Relaxed structures: P63/mmc Ti2AlC(0001) on P-3m1 MgO2H2(0001)

1 cell of Ti2AlC(0001) on 1 of MgO2H2(0001), with [1-210] along [11-20]; the film is strained by +2.2% and +2.2% in the plane and −1.0% along its normal. The learned potential PET-MAD placed the film on the substrate, for up to three pairs of terminations. DFT then relaxed up to 6 Å on each side of the interface, with the rest of the substrate held and the rest of the film rigid, and the same atoms of each slab alone.

The interface (2 Al, 2 C, 8 H, 4 Mg, 8 O and 4 Ti atoms), relaxed in r2SCAN+rVV10:
28
Lattice="3.1197 0 0 -1.5599 2.7018 0 0 0 44.8" pbc="T T F"
H 1.571 0.891 7.215
O 1.565 0.896 8.169
Mg -1.555 2.698 9.193
O 0.007 1.796 10.239
H 0.002 1.798 11.198
H 1.56 0.901 11.819
O 1.56 0.901 12.784
Mg 0 0 13.822
O 0 1.801 14.86
H 0 1.801 15.825
H 1.56 0.901 16.393
O 1.56 0.901 17.358
Mg 0 0 18.396
O 0 1.801 19.433
H -0.052 1.833 20.392
H 1.422 0.986 21.054
O 1.38 1.012 22.014
Mg 2.934 0.115 23.048
O -0.195 1.922 24.134
H 1.34 1.037 25.564
Ti -0.216 1.935 25.976
C 2.897 0.137 27.272
Ti 1.34 1.036 28.394
Al -0.235 1.946 30.617
Ti 1.326 1.045 32.84
C 2.885 0.145 33.971
Ti -0.234 1.946 35.117
Al 1.329 1.05 37.324

The strained slab of P63/mmc Ti2AlC(0001) alone (2 Al, 2 C and 4 Ti atoms), relaxed in r2SCAN+rVV10:
8
Lattice="3.1197 0 0 -1.5599 2.7018 0 0 0 25.6" pbc="T T F"
Ti -0.493 2.096 7.204
C 2.628 0.294 8.275
Ti 1.067 1.195 9.444
Al -0.489 2.093 11.679
Ti 1.072 1.193 13.902
C 2.631 0.293 15.033
Ti -0.489 2.094 16.178
Al 1.075 1.197 18.385

The interface (2 Al, 2 C, 8 H, 4 Mg, 8 O and 4 Ti atoms), relaxed in r2SCAN+rVV10:
28
Lattice="3.1197 0 0 -1.5599 2.7018 0 0 0 44.8" pbc="T T F"
H 1.571 0.891 6.759
O 1.565 0.896 7.714
Mg -1.555 2.698 8.737
O 0.007 1.796 9.784
H 0.002 1.798 10.743
H 1.56 0.901 11.364
O 1.56 0.901 12.328
Mg 0 0 13.366
O 0 1.801 14.404
H 0 1.801 15.369
H 1.56 0.901 15.937
O 1.56 0.901 16.902
Mg 0 0 17.94
O 0 1.801 18.978
H -0.002 1.8 19.939
H 1.555 0.896 20.534
O 1.555 0.894 21.495
Mg 1.555 2.695 22.537
O -0.005 1.795 23.561
H -0.007 1.79 24.519
Al 1.551 0.866 26.947
Ti 1.546 2.669 29.127
C -0.015 1.768 30.278
Ti 1.546 0.868 31.392
Al 1.544 2.669 33.66
Ti 1.546 0.869 35.89
C -0.014 1.77 37.031
Ti 1.545 2.67 38.128

The strained slab of P63/mmc Ti2AlC(0001) alone (2 Al, 2 C and 4 Ti atoms), relaxed in r2SCAN+rVV10:
8
Lattice="3.1197 0 0 -1.5599 2.7018 0 0 0 25.6" pbc="T T F"
Al 1.551 0.863 7.201
Ti 1.545 2.667 9.392
C -0.015 1.767 10.541
Ti 1.545 0.866 11.651
Al 1.544 2.667 13.918
Ti 1.547 0.867 16.148
C -0.013 1.767 17.29
Ti 1.545 2.668 18.387
